Relaxed surfaces of NbNi4As2 (P42/mnm)

Miller indices refer to the conventional cell with roughly a = 7.0 Å, c = 3.7 Å. A slab's termination, or an adsorbate's site, needn't be the most stable one. Unless it was free, the lattice is the bulk crystal's, which may come from another functional.

A (101) slab (32 As, 16 Nb and 64 Ni atoms), relaxed in r2SCAN:
112
Lattice="7.8627 0 0 0 13.8991 0 0 0 27.7828" pbc="T T F"
As 6.271 5.54 7.81
As 6.271 12.489 7.81
As 2.309 5.104 8.132
As 2.309 12.054 8.132
Nb 0.531 0.03 8.157
Nb 0.531 6.98 8.157
Ni 3.083 0.336 8.532
Ni 5.747 3.407 8.529
Ni 3.083 7.285 8.532
Ni 5.747 10.357 8.529
Ni 5.582 0.756 8.631
Ni 5.582 7.706 8.631
Ni 1.645 2.247 8.982
Ni 1.645 9.196 8.982
Ni 0.255 4.453 9.187
Ni 4.47 5.462 9.244
Ni 0.255 11.402 9.187
Ni 4.47 12.412 9.244
As 3.879 2.277 9.366
As 3.879 9.227 9.366
As 7.327 1.974 9.489
As 7.327 8.923 9.489
Ni 6.678 6.219 10.143
Ni 6.678 13.168 10.143
Ni 2.615 4.139 10.211
Ni 2.615 11.089 10.211
Nb 1.633 6.861 10.602
Nb 1.633 13.81 10.602
Ni 4.627 0.597 10.918
Ni 4.627 7.546 10.918
Nb 5.704 3.57 10.986
Nb 5.704 10.519 10.986
Ni 0.728 2.88 11.231
Ni 0.728 9.829 11.231
As 0.023 4.995 11.604
As 3.897 5.488 11.577
As 0.023 11.945 11.604
As 3.897 12.437 11.577
Ni 7.026 1.105 11.807
Ni 3.139 2.328 11.828
Ni 7.026 8.055 11.807
Ni 3.139 9.278 11.828
Ni 2.06 4.566 12.62
Ni 5.946 5.873 12.573
Ni 2.06 11.516 12.62
Ni 5.946 12.823 12.573
As 1.26 1.445 12.917
As 5.117 1.842 12.941
As 1.26 8.395 12.917
As 5.117 8.791 12.941
Ni 4.42 4.069 13.4
Ni 0.456 6.303 13.44
Ni 4.42 11.018 13.4
Ni 0.456 13.253 13.44
Nb 7.36 3.426 13.874
Nb 3.452 6.901 13.909
Nb 7.36 10.376 13.874
Nb 3.452 13.851 13.909
Ni 2.494 2.828 14.343
Ni 2.494 9.778 14.343
Ni 6.393 0.594 14.383
Ni 6.393 7.544 14.383
As 5.696 5.317 14.842
As 5.696 12.266 14.842
As 1.69 4.92 14.865
As 1.69 11.869 14.865
Ni 0.89 1.091 15.163
Ni 4.867 2.398 15.21
Ni 0.89 8.041 15.163
Ni 4.867 9.348 15.21
Ni 3.787 4.58 15.976
Ni 7.674 5.803 15.954
Ni 3.787 11.53 15.976
Ni 7.674 12.752 15.954
As 2.927 1.521 16.179
As 6.916 2.013 16.206
As 2.927 8.47 16.179
As 6.916 8.962 16.206
Ni 2.222 6.354 16.552
Ni 2.222 13.304 16.552
Nb 5.109 0.095 16.796
Nb 5.109 7.045 16.796
Ni 6.186 4.071 16.865
Ni 6.186 11.021 16.865
Nb 1.317 3.386 17.181
Nb 1.317 10.336 17.181
Ni 0.336 0.664 17.572
Ni 4.135 2.744 17.64
Ni 0.336 7.614 17.572
Ni 4.135 9.694 17.64
As 3.486 5.449 18.294
As 3.486 12.398 18.294
As 6.933 5.752 18.416
As 6.933 12.702 18.416
Ni 6.343 1.987 18.539
Ni 6.343 8.937 18.539
Ni 2.695 0.978 18.595
Ni 2.695 7.927 18.595
Ni 1.305 5.721 18.8
Ni 1.305 12.671 18.8
Ni 5.231 4.231 19.151
Ni 5.231 11.181 19.151
Ni 7.73 3.811 19.25
Ni 5.066 6.882 19.254
Ni 7.73 10.76 19.25
Ni 5.066 13.832 19.254
Nb 2.419 3.505 19.626
Nb 2.419 10.454 19.626
As 0.641 1.629 19.651
As 0.641 8.579 19.651
As 4.542 2.065 19.973
As 4.542 9.015 19.973

A (101) slab (16 As, 8 Nb and 32 Ni atoms), relaxed in r2SCAN with the first 20 atoms held:
56
Lattice="6.9495 0 0 0 7.8627 0 0 0 27.2633" pbc="T T F"
As 1.964 1.705 11.559
As 1.511 5.636 11.559
Ni 5.839 0.91 11.98
Ni 4.585 4.841 11.98
Ni 2.364 3.761 12.552
Ni 1.111 7.692 12.552
As 5.439 2.966 12.973
As 4.985 6.897 12.973
Ni 0.611 2.211 13.372
Ni 2.864 6.143 13.372
Nb 3.475 1.23 13.891
Nb 0 5.161 13.891
Ni 6.338 0.248 14.411
Ni 4.086 4.18 14.411
As 1.964 3.425 14.81
As 1.511 7.356 14.81
Ni 5.839 2.63 15.231
Ni 4.585 6.561 15.231
Ni 1.111 1.55 15.803
Ni 2.364 5.481 15.803
As 1.634 0.078 7.911
As 1.841 4.009 7.911
Nb 6.911 2.141 8.028
Nb 3.513 6.072 8.028
Ni 3.936 0.69 8.095
Ni 6.488 4.621 8.095
Ni 4.557 3.116 8.682
Ni 5.867 7.047 8.682
Ni 2.301 2.097 9.23
Ni 1.174 6.028 9.23
As 5.36 1.159 9.771
As 5.065 5.09 9.771
Ni 0.671 0.477 10.094
Ni 2.804 4.408 10.094
Nb 0.116 3.399 10.527
Nb 3.359 7.331 10.527
Ni 4.067 2.47 11.131
Ni 6.358 6.402 11.131
As 4.988 0.722 16.273
As 5.436 4.653 16.273
Ni 2.891 0.02 16.619
Ni 0.584 3.951 16.619
Nb 3.388 3.007 17.017
Nb 0.087 6.938 17.017
Ni 6.319 1.922 17.62
Ni 4.106 5.853 17.62
As 1.548 1.15 18.193
As 1.927 5.081 18.193
Ni 5.212 3.882 18.745
Ni 5.212 7.814 18.745
Ni 0.866 3.194 18.985
Ni 2.609 7.126 18.985
Ni 3.675 1.808 19.056
Ni 6.749 5.739 19.056
As 5.837 2.017 19.917
As 4.587 5.949 19.917

A (211) slab (20 As, 10 Nb and 40 Ni atoms), relaxed in r2SCAN:
70
Lattice="7.8627 0 0 -3.4407 9.5165 0 0 0 25.8691" pbc="T T F"
As 3.843 1.993 7.386
As -0.088 1.461 7.524
Ni 1.356 9.448 7.642
As 0.233 7.471 7.651
Ni 1.764 2.773 8.046
Ni 1.086 5.301 8.198
Ni -0.587 3.613 8.292
Ni -1.289 5.912 8.333
Nb 2.051 0.019 8.482
Nb 4.385 4.333 8.524
Ni 2.361 7.308 8.461
As 4.666 7.123 8.663
Ni 5.761 1.761 8.855
Ni 3.726 9.246 8.889
Ni 3.417 1.996 9.776
As 2.175 4.081 9.863
Ni 1.386 9.197 9.996
Ni -0.179 7.354 10.112
Nb 0.534 1.845 10.331
As 6.099 3.577 10.284
Ni 0.05 4.91 10.368
Ni 5.557 5.9 10.579
Nb 2.783 6.7 10.749
Ni -2.64 8.36 10.668
As 2.756 0.052 10.978
Ni 4.058 4.014 11.273
As 3.259 9.402 11.251
Ni 5.37 1.76 11.435
Ni 1.716 4.267 12.122
As 0.527 6.249 12.173
Ni 2.985 1.996 12.263
Ni -1.474 7.238 12.57
As 4.535 5.842 12.688
Ni 1.421 0.182 12.881
Nb -1.23 4.125 12.935
Nb 0.981 8.883 12.935
Ni 3.982 8.068 12.988
As 0.869 2.408 13.181
Ni 6.877 1.012 13.299
Ni 2.418 6.254 13.606
As 4.877 2.001 13.696
Ni 3.687 3.982 13.747
Ni 0.033 6.489 14.434
Ni 1.346 4.236 14.596
As -1.296 8.364 14.618
As 2.647 8.197 14.891
Nb 2.621 1.55 15.121
Ni -3.26 9.406 15.201
Ni -0.153 2.35 15.291
Ni 5.353 3.34 15.502
Nb 4.87 6.405 15.538
As -0.696 4.672 15.585
Ni 5.583 0.896 15.758
Ni 0.577 8.57 15.873
As 3.228 4.168 16.006
Ni 1.987 6.254 16.093
Ni -0.357 6.489 17.015
Ni -1.763 8.52 16.98
As 0.737 1.127 17.207
Nb 1.018 3.917 17.346
Ni 3.042 0.942 17.408
Nb 3.352 8.23 17.387
Ni 6.692 2.337 17.536
Ni 5.99 4.637 17.577
Ni 4.317 2.949 17.671
Ni 3.64 5.477 17.823
As 5.17 0.779 18.218
Ni 0.607 8.318 18.227
As -2.372 6.788 18.346
As 1.56 6.257 18.484

A (111) slab (16 As, 8 Nb and 32 Ni atoms), relaxed in r2SCAN with the first 21 atoms held:
56
Lattice="7.8627 0 0 1.7203 7.6722 0 0 0 26.3464" pbc="T T F"
Ni 5.161 1.437 11.077
Ni 2.531 4.721 11.077
As 4.406 3.528 11.615
Nb 2.211 1.77 11.807
As 8.338 3.939 11.807
As 5.667 7.274 11.807
As 0.016 0.013 11.999
Ni 7.124 2.104 12.536
Ni 3.611 6.491 12.536
Ni 9.092 5.691 13.067
Ni 7.543 7.627 13.067
Nb 6.142 4.918 13.279
Ni 4.742 2.209 13.491
Ni 3.193 4.144 13.491
Ni 3.441 0.059 14.022
Ni 0.811 3.344 14.022
As 2.686 2.15 14.559
Nb 0.491 0.393 14.751
As 6.617 2.561 14.751
As 3.947 5.897 14.751
As 7.878 6.308 14.943
Nb 9.076 7.266 8.123
Ni 7.044 2.569 8.207
As 5.656 4.529 8.181
Ni 7.916 4.846 8.228
Ni 4.048 6.311 8.207
Ni 6.461 6.663 8.228
As 1.547 1.238 8.506
As 5.383 1.101 8.68
As 2.252 5.011 8.68
Nb 3.732 2.988 9.227
Ni 3.361 0.365 9.674
Ni 1.091 3.2 9.674
Ni 7.474 1.26 10.136
Ni 2.865 7.017 10.136
Ni 6.507 3.646 10.409
Ni 4.981 5.551 10.409
Nb 7.886 6.313 10.418
Ni 5.461 0.758 15.514
Ni 1.934 5.163 15.514
Nb 4.452 3.565 16.084
Ni 7.336 4.287 16.05
Ni 5.788 6.221 16.05
Ni 3.178 0.934 16.512
Ni 1.606 2.897 16.512
Ni 7.487 1.372 17.056
Ni 2.977 7.005 17.056
Nb 8.21 6.573 17.447
As 5.202 1.361 17.77
As 2.466 4.778 17.77
Ni 6.104 3.367 17.993
Ni 4.621 5.219 17.993
As 1.607 1.286 18.229
Ni 8.275 4.109 18.286
Ni 5.82 7.176 18.286
As 6.558 5.25 19.325

A (210) slab (32 As, 16 Nb and 64 Ni atoms), relaxed in r2SCAN:
112
Lattice="7.3557 0 0 0 15.5396 0 0 0 27.3117" pbc="T T F"
As 0.069 2.685 7.409
As 3.608 2.685 7.409
Ni 1.839 12.996 7.885
Nb 1.839 8.179 8
As 1.839 10.724 8.03
Ni 3.77 5 8.139
Ni 7.264 5 8.139
Ni 1.839 1.302 8.218
As 5.517 10.738 8.307
Ni 5.517 3.193 8.5
Ni 1.839 3.663 8.501
Ni 4.144 1.009 8.995
Ni 6.89 1.009 8.995
As 3.77 7.077 9.214
As 7.264 7.077 9.214
Ni 0.004 9.576 9.18
Ni 3.674 9.576 9.18
Nb 3.807 12.438 9.333
Nb 7.227 12.438 9.333
As 1.839 14.78 9.284
As 5.517 14.566 9.398
Ni 1.839 5.774 9.612
Ni 5.517 5.628 9.691
Ni 3.685 3.414 9.991
Ni 7.348 3.414 9.991
Ni 1.839 8.069 10.444
Ni 5.517 8.106 10.351
Ni 1.839 10.651 10.483
Nb 1.839 1.547 10.719
Ni 5.517 10.6 10.683
Ni 0.019 14.792 10.832
Ni 3.659 14.792 10.832
Nb 5.517 1.603 10.905
As 1.839 4.207 11.282
Ni 1.839 13.071 11.254
As 5.517 4.202 11.394
Ni 5.517 13.03 11.423
As 0.043 11.56 11.723
As 3.635 11.56 11.723
Ni 0.01 9.26 11.756
Ni 3.668 9.26 11.756
Nb 0.027 6.262 12.005
Nb 3.651 6.262 12.005
Ni 0.021 3.144 12.417
Ni 3.656 3.144 12.417
As 0.014 0.813 12.702
As 3.663 0.813 12.702
As 5.517 8.202 12.682
Ni 1.839 14.997 12.739
As 1.839 8.261 12.779
Ni 5.517 15.015 12.794
Ni 0.039 13.322 13.163
Ni 3.638 13.322 13.163
Ni 1.839 4.419 13.583
Nb 5.517 10.881 13.641
Ni 1.839 1.825 13.658
Ni 5.517 1.797 13.729
Ni 5.517 4.391 13.654
Nb 1.839 10.875 13.67
Ni 3.717 8.433 14.149
Ni 7.316 8.433 14.149
Ni 1.839 6.74 14.518
As 5.517 13.494 14.533
As 3.692 5.403 14.609
As 7.341 5.403 14.609
Ni 5.517 6.759 14.573
As 1.839 13.554 14.629
Ni 3.699 3.071 14.894
Ni 7.334 3.071 14.894
Nb 3.704 15.494 15.307
Nb 7.329 15.494 15.307
As 3.721 10.195 15.589
As 7.312 10.195 15.589
Ni 3.688 12.496 15.555
Ni 7.346 12.496 15.555
As 1.839 2.014 15.917
Ni 1.839 8.726 15.888
As 5.517 2.009 16.03
Ni 5.517 8.684 16.057
Nb 1.839 4.613 16.407
Ni 3.697 6.963 16.48
Ni 7.337 6.963 16.48
Nb 5.517 4.668 16.592
Ni 1.839 11.155 16.628
Ni 5.517 11.104 16.829
Ni 5.517 13.687 16.868
Ni 1.839 13.649 16.961
Ni 0.008 2.802 17.321
Ni 3.67 2.802 17.321
Ni 1.839 0.588 17.621
Ni 5.517 0.442 17.699
As 1.839 7.19 17.914
As 5.517 6.976 18.028
Nb 0.129 9.318 17.979
Nb 3.549 9.318 17.979
Ni 3.682 12.179 18.132
Ni 7.352 12.179 18.132
As 0.092 14.678 18.097
As 3.586 14.678 18.097
Ni 0.466 5.207 18.317
Ni 3.212 5.207 18.317
Ni 5.517 2.553 18.811
Ni 1.839 3.023 18.812
As 1.839 11.017 19.005
Ni 5.517 4.914 19.094
Ni 0.092 1.216 19.172
Ni 3.586 1.216 19.172
As 5.517 11.031 19.282
Nb 5.517 13.576 19.312
Ni 5.517 8.759 19.427
As 3.747 3.531 19.903
As 7.286 3.531 19.903

A (221) slab (20 As, 10 Nb and 40 Ni atoms), relaxed in r2SCAN with the first 28 atoms held:
70
Lattice="9.8281 0 0 4.9141 8.8462 0 0 0 24.7285" pbc="T T F"
Ni 7.018 6.805 10.445
Ni 12.638 6.805 10.445
Ni 2.81 2.37 10.464
Ni 7.018 2.37 10.464
Nb 4.914 4.587 10.455
As 7.692 4.587 10.455
As 11.964 4.587 10.455
Ni 8.588 8.814 10.748
Ni 11.068 8.814 10.748
As 4.914 1.872 11.209
Nb 9.828 6.116 11.476
As 9.828 1.515 11.743
Ni 8.588 3.419 12.204
Ni 11.068 3.419 12.204
Ni 2.104 1.017 12.488
Ni 7.724 1.017 12.488
Ni 7.018 5.428 12.507
Ni 12.638 5.428 12.507
Nb 4.914 7.645 12.498
As 7.692 7.645 12.498
As 11.964 7.645 12.498
Ni 3.674 3.026 12.791
Ni 6.154 3.026 12.791
As 4.914 4.93 13.252
Nb 4.914 0.328 13.519
As 9.828 4.573 13.786
Ni 8.588 6.477 14.247
Ni 11.068 6.477 14.247
As 4.914 4.322 7.606
Nb 4.914 8.743 7.909
As 2.027 1.646 8.199
As 7.801 1.646 8.199
Ni 3.652 6.252 8.183
Ni 6.176 6.252 8.183
Ni 2.839 3.799 8.44
Ni 6.989 3.799 8.44
Ni 7.598 8.26 8.441
Ni 12.058 8.26 8.441
Nb 4.914 1.809 8.673
Ni 8.598 5.849 8.778
Ni 11.058 5.849 8.778
As 9.828 7.827 8.88
Nb 9.828 3.085 9.533
As 4.914 7.259 9.888
Ni 1.268 0.421 10.165
Ni 8.56 0.421 10.165
As 2.771 1.829 14.548
As 7.057 1.829 14.548
Ni 7.674 4.091 14.512
Ni 11.982 4.091 14.512
Ni 6.91 8.444 14.514
Ni 12.746 8.444 14.514
Nb 9.828 1.854 14.665
Ni 3.651 6.052 14.817
Ni 6.177 6.052 14.817
Nb 4.914 3.349 15.428
As 4.914 7.809 15.563
Ni 3.693 0.605 16.187
Ni 6.135 0.605 16.187
As 9.828 7.478 16.151
Nb 9.828 4.71 16.304
Ni 2.052 2.704 16.542
Ni 7.776 2.704 16.542
Ni 7.608 7.079 16.49
Ni 12.048 7.079 16.49
Ni 1.306 0.409 16.714
Ni 8.522 0.409 16.714
As 2.866 4.834 16.687
As 6.962 4.834 16.687
As 9.828 2.229 17.479

A (201) slab (20 As, 10 Nb and 40 Ni atoms), relaxed in r2SCAN:
70
Lattice="6.9495 0 0 0 10.1194 0 0 0 27.0573" pbc="T T F"
As 5.508 3.162 7.543
Ni 5.9 0.911 7.591
As 1.636 7.709 7.753
Ni 6.426 8.439 7.91
Ni 1.16 0.013 8.294
Ni 0.667 2.355 8.346
Nb 6.815 5.709 8.322
As 4.588 9.521 8.624
Ni 4.126 4.565 8.735
Ni 4.604 7.134 8.801
As 1.955 4.046 9.042
Nb 3.506 1.78 9.29
Ni 2.346 6.27 9.483
Ni 2.717 8.671 9.603
Ni 6.372 0.785 9.911
Ni 5.893 3.311 9.905
Nb 0.061 7.875 10.287
As 5.337 5.549 10.389
As 1.539 0.291 10.548
Ni 1.169 2.598 10.779
Ni 0.649 5.038 10.826
Ni 4.552 9.711 11.007
Ni 4.063 7.253 11.243
As 5.04 1.846 11.489
Nb 3.387 4.227 11.605
As 1.96 6.659 11.811
Ni 2.877 1.368 12.083
Ni 2.366 8.939 12.106
Ni 6.309 3.563 12.406
Ni 5.89 6.109 12.518
As 5.489 8.369 12.675
Nb 0.039 0.54 12.864
As 1.452 2.928 13.076
Ni 1.125 5.195 13.349
Ni 0.649 7.725 13.43
Ni 4.124 9.939 13.627
Ni 4.6 2.35 13.709
As 4.927 4.617 13.981
Nb 3.514 7.005 14.193
As 2.015 9.295 14.382
Ni 2.415 1.436 14.54
Ni 2.834 3.982 14.651
Ni 6.352 6.176 14.974
Ni 5.841 8.725 14.952
As 5.434 0.886 15.246
Nb 6.862 3.318 15.452
As 1.565 5.699 15.568
Ni 0.588 0.292 15.815
Ni 1.077 7.954 16.05
Ni 4.124 2.507 16.231
Ni 4.644 4.947 16.278
As 5.014 7.253 16.51
As 1.862 1.996 16.668
Nb 3.535 9.789 16.77
Ni 2.897 6.76 17.146
Ni 2.419 4.234 17.152
Ni 6.191 8.993 17.454
Ni 5.82 1.275 17.574
Nb 0.031 5.764 17.767
As 5.429 3.499 18.015
Ni 1.129 0.41 18.256
Ni 0.651 2.98 18.322
As 1.113 8.143 18.433
Nb 3.34 1.836 18.735
Ni 4.142 5.19 18.711
Ni 4.635 7.531 18.764
Ni 2.951 9.225 19.147
As 5.111 9.955 19.304
As 2.034 4.383 19.514
Ni 2.425 6.634 19.467
